Relaxed structures: I4/mmm NbPd3(101) on P42/mnm GeO2(100)

3 cells of NbPd3(101) on 4 of GeO2(100), with [13-1] along [01-2]; the film is strained by −1.1% and −1.6% in the plane and +1.6% along its normal. The learned potential PET-MAD placed the film on the substrate, for up to three pairs of terminations. DFT then relaxed up to 6 Å on each side of the interface, with the rest of the substrate held and the rest of the film rigid, and the same atoms of each slab alone.

The interface (32 Ge, 12 Nb, 64 O and 36 Pd atoms), relaxed in r2SCAN+rVV10:
144
Lattice="5.7505 4.3996 0 -5.7505 4.3996 0 0 0 46.08" pbc="T T F"
O -0.001 1.603 6.949
O -2.876 6.002 6.949
O -0.001 6.002 6.949
O 2.874 6.002 6.949
Ge -1.438 2.125 7.921
Ge 1.437 2.125 7.921
Ge -1.438 6.524 7.921
Ge 1.437 6.524 7.921
O -2.875 3.203 8.692
O 0 3.203 8.692
O 2.875 3.203 8.692
O 0 7.603 8.692
O -4.313 5.323 9.306
O -1.438 5.323 9.306
O 1.437 5.323 9.306
O 4.313 5.323 9.306
Ge 0 0.002 10.12
Ge -2.875 4.402 10.12
Ge 0 4.402 10.12
Ge 2.875 4.402 10.12
O -4.312 3.545 10.964
O -1.437 3.545 10.964
O 1.438 3.545 10.964
O 4.313 3.545 10.964
O 0 1.345 11.471
O -2.875 5.744 11.471
O 0 5.744 11.471
O 2.875 5.744 11.471
Ge -1.438 2.2 12.323
Ge 1.438 2.2 12.323
Ge -1.438 6.599 12.323
Ge 1.438 6.599 12.323
O -2.875 3.055 13.178
O 0 3.055 13.178
O 2.875 3.055 13.178
O 0 7.455 13.178
O -4.313 5.255 13.667
O -1.438 5.255 13.667
O 1.438 5.255 13.667
O 4.313 5.255 13.667
Ge 0 0 14.522
Ge -2.875 4.4 14.522
Ge 0 4.4 14.522
Ge 2.875 4.4 14.522
O -4.313 3.544 15.378
O -1.438 3.544 15.378
O 1.438 3.544 15.378
O 4.313 3.544 15.378
O 0 1.344 15.867
O -2.875 5.744 15.867
O 0 5.744 15.867
O 2.875 5.744 15.867
Ge -1.438 2.2 16.722
Ge 1.438 2.2 16.722
Ge -1.438 6.599 16.722
Ge 1.438 6.599 16.722
O -2.875 3.055 17.578
O 0 3.055 17.578
O 2.875 3.055 17.578
O 0 7.455 17.578
O -4.313 5.255 18.066
O -1.438 5.255 18.066
O 1.438 5.255 18.066
O 4.313 5.255 18.066
Ge 0 0 18.922
Ge -2.875 4.4 18.922
Ge 0 4.4 18.922
Ge 2.875 4.4 18.922
O -4.309 3.554 19.791
O -1.437 3.551 19.788
O 1.437 3.551 19.788
O 4.309 3.554 19.791
O -0.001 5.778 20.231
O 2.878 5.756 20.25
O -0.001 1.33 20.255
O -2.881 5.756 20.25
Ge -1.437 2.187 21.112
Ge 1.434 2.188 21.113
Ge -1.436 6.6 21.113
Ge 1.434 6.6 21.113
O -2.873 3.015 22.023
O -0.002 2.993 21.99
O 2.872 3.016 22.022
O -0.001 7.44 22.022
O -1.42 5.218 22.38
O 1.418 5.218 22.38
O -4.3 5.237 22.472
O 4.297 5.237 22.472
Ge -2.836 4.434 23.313
Ge -0.001 4.416 23.341
Ge 2.833 4.434 23.313
Ge -0.001 0.012 23.36
O -1.29 6.695 24.695
O 1.28 6.694 24.692
O -1.688 1.968 25.204
O 1.676 1.968 25.204
Nb -2.262 5.949 25.926
Nb 2.251 5.949 25.925
Nb -0.006 1.543 26.027
Pd -0.007 7.805 26.87
Pd -1.893 3.43 26.986
Pd 1.879 3.43 26.986
Pd -0.007 5.176 27.686
Pd -3.888 5.031 27.919
Pd 3.875 5.031 27.919
Pd -0.007 2.499 28.693
Pd -1.938 6.836 28.651
Pd 1.924 6.836 28.651
Nb -0.007 8.612 29.542
Nb -1.896 4.255 29.557
Nb 1.882 4.255 29.557
Pd -0.007 6.009 30.436
Pd -1.915 1.623 30.481
Pd 1.901 1.623 30.481
Pd -3.841 3.387 31.326
Pd 3.827 3.387 31.326
Pd -0.007 3.389 31.364
Pd -0.007 0.767 32.23
Pd -1.924 5.167 32.23
Pd 1.91 5.167 32.23
Nb -1.924 2.541 33.114
Nb 1.91 2.541 33.114
Nb -0.007 6.941 33.114
Pd -3.841 4.315 33.999
Pd -0.007 4.315 33.999
Pd 3.827 4.315 33.999
Pd -0.009 1.695 34.867
Pd -1.926 6.095 34.867
Pd 1.908 6.095 34.867
Pd -1.925 3.461 35.728
Pd 1.908 3.461 35.728
Pd -0.008 7.861 35.728
Nb -3.843 5.233 36.743
Nb -0.009 5.233 36.743
Nb 3.824 5.233 36.743
Pd -0.008 2.623 37.481
Pd -1.925 7.023 37.481
Pd 1.908 7.023 37.481
Pd -1.926 4.382 38.404
Pd 1.908 4.382 38.404
Pd -0.009 8.781 38.404
Pd -1.927 1.741 39.162
Pd 1.907 1.741 39.162
Pd -0.01 6.14 39.162

The strained slab of I4/mmm NbPd3(101) alone (12 Nb and 36 Pd atoms), relaxed in r2SCAN+rVV10:
48
Lattice="5.7505 4.3996 0 -5.7505 4.3996 0 0 0 25.92" pbc="T T F"
Nb -0.02 1.433 6.502
Nb -1.937 5.834 6.501
Nb 1.897 5.833 6.501
Pd -1.936 3.14 7.034
Pd 1.897 3.14 7.034
Pd -0.019 7.54 7.034
Pd -3.853 4.91 8
Pd -0.019 4.91 8
Pd 3.814 4.91 8
Pd -0.019 2.347 8.924
Pd -1.936 6.747 8.924
Pd 1.898 6.747 8.924
Nb -1.936 4.122 9.832
Nb 1.898 4.122 9.832
Nb -0.019 8.522 9.832
Pd -1.936 1.502 10.705
Pd 1.898 1.502 10.705
Pd -0.019 5.901 10.705
Pd -3.853 3.287 11.586
Pd -0.019 3.287 11.586
Pd 3.815 3.287 11.586
Pd -0.019 0.666 12.474
Pd -1.936 5.066 12.474
Pd 1.898 5.066 12.474
Nb -1.936 2.44 13.358
Nb 1.898 2.44 13.358
Nb -0.019 6.839 13.358
Pd -3.853 4.214 14.243
Pd -0.019 4.214 14.243
Pd 3.815 4.214 14.243
Pd -0.021 1.594 15.11
Pd -1.938 5.994 15.11
Pd 1.896 5.994 15.11
Pd -1.937 3.36 15.972
Pd 1.896 3.36 15.972
Pd -0.02 7.759 15.972
Nb -3.855 5.132 16.987
Nb -0.021 5.132 16.987
Nb 3.812 5.132 16.987
Pd -0.021 2.522 17.724
Pd -1.937 6.922 17.724
Pd 1.896 6.922 17.724
Pd -1.938 4.281 18.647
Pd 1.896 4.281 18.647
Pd -0.021 8.68 18.647
Pd -1.939 1.639 19.405
Pd 1.895 1.639 19.405
Pd -0.022 6.039 19.405

The interface (32 Ge, 12 Nb, 64 O and 36 Pd atoms), relaxed in r2SCAN+rVV10:
144
Lattice="5.7505 4.3996 0 -5.7505 4.3996 0 0 0 44.8" pbc="T T F"
O -0.001 1.603 6.58
O -2.876 6.002 6.58
O -0.001 6.002 6.58
O 2.874 6.002 6.58
Ge -1.438 2.125 7.552
Ge 1.437 2.125 7.552
Ge -1.438 6.524 7.552
Ge 1.437 6.524 7.552
O -2.875 3.203 8.322
O 0 3.203 8.322
O 2.875 3.203 8.322
O 0 7.603 8.322
O -4.313 5.323 8.936
O -1.438 5.323 8.936
O 1.437 5.323 8.936
O 4.313 5.323 8.936
Ge 0 0.002 9.75
Ge -2.875 4.402 9.75
Ge 0 4.402 9.75
Ge 2.875 4.402 9.75
O -4.312 3.545 10.595
O -1.437 3.545 10.595
O 1.438 3.545 10.595
O 4.313 3.545 10.595
O 0 1.345 11.102
O -2.875 5.744 11.102
O 0 5.744 11.102
O 2.875 5.744 11.102
Ge -1.438 2.2 11.953
Ge 1.438 2.2 11.953
Ge -1.438 6.599 11.953
Ge 1.438 6.599 11.953
O -2.875 3.055 12.809
O 0 3.055 12.809
O 2.875 3.055 12.809
O 0 7.455 12.809
O -4.313 5.255 13.297
O -1.438 5.255 13.297
O 1.438 5.255 13.297
O 4.313 5.255 13.297
Ge 0 0 14.153
Ge -2.875 4.4 14.153
Ge 0 4.4 14.153
Ge 2.875 4.4 14.153
O -4.313 3.544 15.009
O -1.438 3.544 15.009
O 1.438 3.544 15.009
O 4.313 3.544 15.009
O 0 1.344 15.497
O -2.875 5.744 15.497
O 0 5.744 15.497
O 2.875 5.744 15.497
Ge -1.438 2.2 16.353
Ge 1.438 2.2 16.353
Ge -1.438 6.599 16.353
Ge 1.438 6.599 16.353
O -2.875 3.055 17.209
O 0 3.055 17.209
O 2.875 3.055 17.209
O 0 7.455 17.209
O -4.313 5.255 17.697
O -1.438 5.255 17.697
O 1.438 5.255 17.697
O 4.313 5.255 17.697
Ge 0 0 18.553
Ge -2.875 4.4 18.553
Ge 0 4.4 18.553
Ge 2.875 4.4 18.553
O 1.439 3.543 19.407
O 4.312 3.542 19.406
O -4.315 3.561 19.427
O -1.436 3.561 19.427
O -0.031 1.359 19.876
O -2.874 5.728 19.871
O 0.033 5.759 19.875
O 2.876 5.779 19.907
Ge 1.407 2.156 20.711
Ge -1.405 6.555 20.711
Ge -1.44 2.235 20.785
Ge 1.442 6.635 20.786
O 2.876 2.965 21.549
O 0.037 3.054 21.634
O -0.035 7.454 21.635
O -2.874 3.073 21.697
O -4.357 5.223 22.051
O -1.393 5.222 22.051
O 1.466 5.265 22.086
O 4.285 5.265 22.085
Ge 2.875 4.307 22.72
Ge -2.875 4.55 22.932
Ge 0.013 4.369 23.069
Ge -0.013 8.769 23.068
O 1.687 3.627 23.941
O 4.062 3.628 23.943
O -0.982 3.082 24.049
O 0.98 7.481 24.049
Pd -0.861 1.115 25.109
Pd 0.859 5.515 25.109
Pd -2.877 5.405 25.15
Nb 2.873 3.688 25.748
Nb -4.745 3.702 25.899
Nb -1.009 3.702 25.898
Pd 1 2.01 26.816
Pd 2.874 6.326 26.776
Pd -1.004 6.409 26.816
Pd -2.877 4.567 27.717
Pd 0.933 4.599 27.669
Pd 4.814 4.599 27.67
Pd -0.967 2.788 28.564
Pd 2.873 2.818 28.564
Pd 0.963 7.188 28.564
Nb 0.95 1.025 29.47
Nb -0.954 5.425 29.47
Nb 2.873 5.409 29.454
Pd -2.877 3.657 30.342
Pd 0.955 3.655 30.334
Pd -0.959 8.055 30.334
Pd -0.96 1.867 31.226
Pd -2.877 6.266 31.226
Pd 0.956 6.266 31.226
Pd -4.794 4.485 32.121
Pd -0.96 4.485 32.121
Pd 2.873 4.485 32.121
Nb -2.877 2.711 33.005
Nb 0.956 2.711 33.005
Nb -0.96 7.111 33.005
Pd -0.96 0.93 33.882
Pd -2.877 5.33 33.882
Pd 0.957 5.33 33.882
Pd -0.963 3.557 34.749
Pd 2.871 3.557 34.749
Pd 0.954 7.956 34.749
Pd 0.956 1.794 35.614
Pd -0.961 6.194 35.614
Pd 2.873 6.194 35.614
Nb -2.875 4.41 36.593
Nb 0.958 4.41 36.593
Nb 4.792 4.41 36.593
Pd -0.961 2.665 37.367
Pd 2.872 2.665 37.367
Pd 0.955 7.064 37.367
Pd 0.954 0.848 38.251
Pd -0.963 5.248 38.251
Pd 2.87 5.248 38.251

The strained slab of I4/mmm NbPd3(101) alone (12 Nb and 36 Pd atoms), relaxed in r2SCAN+rVV10:
48
Lattice="5.7505 4.3996 0 -5.7505 4.3996 0 0 0 26.88" pbc="T T F"
Pd -0.957 1.173 6.826
Pd -2.874 5.572 6.826
Pd 0.96 5.572 6.826
Nb -4.791 3.912 7.795
Nb -0.958 3.912 7.794
Nb 2.876 3.912 7.795
Pd 0.96 2.179 8.485
Pd -0.957 6.578 8.485
Pd 2.876 6.578 8.485
Pd -2.874 4.771 9.444
Pd 0.959 4.771 9.444
Pd 4.793 4.771 9.444
Pd -0.957 2.974 10.336
Pd 2.877 2.975 10.336
Pd 0.96 7.374 10.336
Nb 0.96 1.211 11.26
Nb -0.957 5.611 11.26
Nb 2.877 5.611 11.26
Pd -2.874 3.84 12.118
Pd 0.96 3.84 12.118
Pd 4.793 3.84 12.118
Pd -0.957 2.051 13.003
Pd -2.874 6.451 13.003
Pd 0.96 6.451 13.003
Pd -4.791 4.67 13.898
Pd -0.957 4.67 13.898
Pd 2.877 4.67 13.898
Nb -2.874 2.896 14.783
Nb 0.96 2.896 14.783
Nb -0.957 7.295 14.783
Pd -0.957 1.114 15.659
Pd -2.874 5.514 15.659
Pd 0.96 5.514 15.659
Pd -4.793 3.741 16.526
Pd -0.96 3.741 16.526
Pd 2.874 3.741 16.526
Pd 0.959 1.978 17.391
Pd -0.958 6.378 17.391
Pd 2.876 6.378 17.391
Nb -2.872 4.594 18.371
Nb 0.962 4.594 18.371
Nb 4.795 4.594 18.371
Pd -0.958 2.849 19.144
Pd 2.876 2.849 19.144
Pd 0.959 7.249 19.144
Pd 0.957 1.033 20.029
Pd -0.96 5.432 20.029
Pd 2.874 5.432 20.029
